Relaxed structures: LaAl0.75Y0.25O3/Sr0.5Pb0.5Sn0.75Ge0.25O3 on SrTiO3(001)

Each layer is strained to the substrate's lattice, and an alloy is one ordered cell. In a superlattice, the layers' middles were held while the interfaces relaxed.

A superlattice of the two layers (Al8Ge3La11O72Pb6Sn10Sr7Y3), relaxed in r2SCAN:
120
Lattice="5.524 0 0 0 5.524 0 -0.1757 0.0777 48.4231" pbc="T T T"
O 4.322 1.419 0.149
O 4.09 4.284 0.157
O 2.489 2.75 1.817
La 2.748 5.512 1.846
O 0.324 0.054 1.895
La 0.014 2.724 1.865
O 3.93 0.969 3.682
O 4.595 3.946 3.697
Al -0.004 0.032 3.914
Y 2.771 2.792 3.959
O 0.933 1.632 4.155
O 1.578 4.603 4.184
La 2.756 0.091 6.016
La 0.007 2.904 6.001
O 5.172 5.508 5.975
O 3.082 2.835 6.092
O 1.377 1.43 7.624
O 1.352 4.21 7.663
Al -0.009 0.07 7.882
Al 2.753 2.832 7.882
O 4.153 1.454 8.101
O 4.128 4.233 8.141
La 2.756 0.041 9.749
O 2.424 2.832 9.676
O 0.339 0.154 9.787
La -0.018 2.758 9.762
O 3.936 1.061 11.562
O 4.568 4.037 11.576
Al -0.014 0.105 11.823
Y 2.748 2.867 11.823
O 0.928 1.697 12.07
O 1.559 4.672 12.085
O 5.157 0.055 13.86
La 2.74 0.168 13.898
La -0.01 2.976 13.885
O 3.071 2.902 13.97
O 1.365 1.504 15.489
O 1.34 4.283 15.532
Al -0.022 0.146 15.744
Al 2.74 2.899 15.755
O 4.142 1.528 15.963
O 4.115 4.307 16.008
O 2.407 2.899 17.537
La 2.748 0.108 17.61
O 0.323 0.231 17.629
La -0.033 2.842 17.618
O 3.957 1.183 19.347
O 4.498 4.154 19.404
Al -0.023 0.195 19.563
Y 2.726 2.942 19.682
O 0.906 1.767 19.901
O 1.467 4.687 19.871
La -0.009 3.177 21.62
O 5.17 0.086 21.739
Sr 2.673 0.324 21.671
O 3.075 2.918 21.849
O 1.023 1.885 23.527
O 1.604 4.604 23.581
Sn -0.08 0.21 23.775
Sn 2.727 2.948 23.872
O 4.428 4.002 24.005
O 3.741 1.226 24.054
O 0.168 0.142 25.856
Pb -0.039 2.949 25.933
Sr 2.704 0.135 25.975
O 2.494 2.987 25.954
O 4.095 1.669 27.739
O 3.923 4.357 27.807
Sn -0.048 0.169 27.878
Ge 2.689 2.916 27.903
O 1.515 1.466 27.982
O 1.311 4.177 28.046
Sr 2.706 0.149 29.839
O 2.868 2.874 29.838
O 5.32 0.214 29.905
Pb 5.392 2.91 29.868
O 0.977 1.853 31.946
O 1.641 4.63 31.88
Sn -0.084 0.148 31.964
O 3.716 1.19 32.047
Sn 2.678 2.91 31.964
O 4.38 3.967 31.981
O -0.001 0.065 34.04
Sr 2.669 0.139 34.106
Pb -0.026 2.918 34.088
O 2.53 2.957 34.113
O 4.113 1.703 35.969
Sn -0.107 0.13 36.078
O 1.508 1.39 36.097
Ge 2.655 2.892 36.078
O 3.803 4.395 36.06
O 1.198 4.081 36.188
O 2.781 2.828 38.044
Sr 2.642 0.122 38.05
O 5.312 0.196 38.116
Pb 5.337 2.867 38.068
O 0.92 1.824 40.147
O 1.588 4.597 40.101
Sn -0.133 0.117 40.205
Sn 2.62 2.876 40.186
O 4.318 3.942 40.229
O 3.666 1.162 40.281
Sr 2.607 0.115 42.333
Pb -0.102 2.89 42.321
O 2.431 2.892 42.333
O -0.009 5.575 42.284
O 4.037 1.645 44.149
O 3.761 4.338 44.184
Sn 5.351 0.105 44.345
Ge 2.617 2.851 44.259
O 1.448 1.361 44.397
O 1.146 4.04 44.447
O 2.8 2.87 46.203
Pb -0.133 2.92 46.298
Sr 2.588 5.558 46.287
O 5.163 5.518 46.378
O 1.358 1.208 48.198
Sn 2.603 2.809 48.221
O 1.024 4.098 48.233
Al -0.136 5.591 48.329
